Relaxed structures: Si/Si0.40625Ge0.59375 on Si0.6875Ge0.3125(001)

Each layer is strained to the substrate's lattice, and an alloy is one quasirandom cell.

Bulk Si0.40625Ge0.59375, strained in its (001) plane (19 Ge and 13 Si atoms), relaxed in r2SCAN+rVV10:
32
Lattice="7.7782 0 0 0 7.7782 0 0 0 11.1905" pbc="T T T"
Si 3.892 3.887 0.641
Si 0.025 0 0.713
Si 3.866 0.003 0.667
Ge 7.773 3.89 0.688
Si 1.956 7.771 2.043
Ge 5.824 0.025 2.066
Ge 1.982 3.898 2.065
Ge 5.794 3.862 2.088
Ge 1.951 1.91 3.457
Si 5.825 1.938 3.485
Ge 5.801 5.838 3.509
Ge 1.979 5.87 3.48
Ge 3.911 1.931 4.885
Ge 7.755 1.936 4.88
Ge 0.013 5.841 4.904
Si 3.878 5.846 4.908
Ge 0.028 3.883 6.328
Ge 3.862 3.91 6.292
Ge 3.891 7.756 6.323
Ge 7.775 0.004 6.358
Si 1.96 0.024 7.72
Si 1.958 3.864 7.725
Ge 5.822 3.919 7.731
Si 5.817 7.751 7.726
Si 1.98 1.94 9.083
Ge 5.8 1.912 9.11
Ge 1.975 5.837 9.087
Si 5.803 5.867 9.115
Ge 0.035 1.911 10.479
Si 3.858 1.937 10.501
Si 3.908 5.842 10.505
Ge 7.756 5.869 10.484

A superlattice of the two layers (29 Ge and 67 Si atoms), relaxed in r2SCAN:
96
Lattice="7.7782 0 0 0 7.7782 0 0 0 32.9242" pbc="T T T"
Si 7.774 0.005 0.693
Si 0.001 3.885 0.683
Si 3.887 3.908 0.671
Si 3.893 7.759 0.69
Si 1.945 0.002 2.024
Si 1.947 3.887 2.019
Si 5.831 3.893 2.017
Si 5.833 7.775 2.032
Si 1.946 1.946 3.367
Si 5.831 1.948 3.364
Si 1.943 5.832 3.364
Si 5.834 5.831 3.371
Si -0.001 1.946 4.708
Si 3.889 1.945 4.711
Si 0.001 5.832 4.711
Si 3.887 5.833 4.71
Si 0 0.001 6.053
Si 3.889 0 6.054
Si 0 3.888 6.054
Si 3.888 3.889 6.055
Si 1.944 0 7.398
Si 5.834 0 7.397
Si 1.944 3.889 7.398
Si 5.834 3.889 7.397
Si 1.944 1.945 8.741
Si 5.834 1.945 8.741
Si 1.944 5.833 8.741
Si 5.834 5.833 8.741
Si 0 1.946 10.086
Si 3.889 1.946 10.084
Si -0.001 5.833 10.085
Si 3.89 5.832 10.084
Si 0.001 -0.001 11.427
Si 3.888 0 11.422
Si 3.89 3.889 11.432
Si 7.777 3.889 11.432
Si 5.831 0 12.764
Si 1.944 3.89 12.774
Si 5.834 3.888 12.78
Si 1.947 7.777 12.767
Si 1.946 1.94 14.111
Si 5.833 1.935 14.117
Si 1.947 5.837 14.117
Si 5.831 5.843 14.115
Si 7.776 5.861 15.449
Si 0.004 1.917 15.452
Si 3.886 1.939 15.461
Si 3.892 5.838 15.468
Si 3.872 0.003 16.815
Si 3.894 3.885 16.795
Ge 7.773 3.891 16.805
Si 0.018 7.776 16.822
Ge 5.832 0.019 18.204
Ge 1.976 3.893 18.204
Ge 5.802 3.868 18.229
Si 1.947 7.775 18.169
Ge 1.947 1.907 19.594
Si 5.83 1.937 19.618
Ge 1.975 5.873 19.611
Ge 5.804 5.839 19.652
Ge 3.912 1.931 21.017
Ge 7.754 1.935 21.02
Ge 0.014 5.842 21.045
Si 3.875 5.846 21.042
Ge 3.861 3.91 22.429
Ge 7.775 0.004 22.499
Ge 0.029 3.883 22.469
Ge 3.891 7.755 22.459
Si 1.962 0.024 23.859
Si 1.959 3.863 23.864
Ge 5.821 3.919 23.87
Si 5.816 7.75 23.865
Si 1.981 1.94 25.222
Ge 5.799 1.911 25.249
Ge 1.976 5.837 25.226
Si 5.803 5.868 25.255
Ge 0.036 1.91 26.618
Si 3.857 1.937 26.64
Si 3.908 5.843 26.644
Ge 7.756 5.87 26.624
Si 0.026 0.001 28.045
Si 3.864 0.004 27.997
Si 3.893 3.887 27.967
Ge 7.774 3.89 28.019
Ge 5.821 0.028 29.393
Ge 1.986 3.901 29.393
Ge 5.791 3.861 29.415
Si 1.958 7.769 29.379
Ge 1.954 1.916 30.785
Si 5.822 1.939 30.814
Ge 5.796 5.839 30.831
Ge 1.984 5.866 30.819
Ge 3.909 1.934 32.229
Ge 7.756 1.941 32.21
Ge 0.003 5.838 32.233
Si 3.887 5.845 32.253
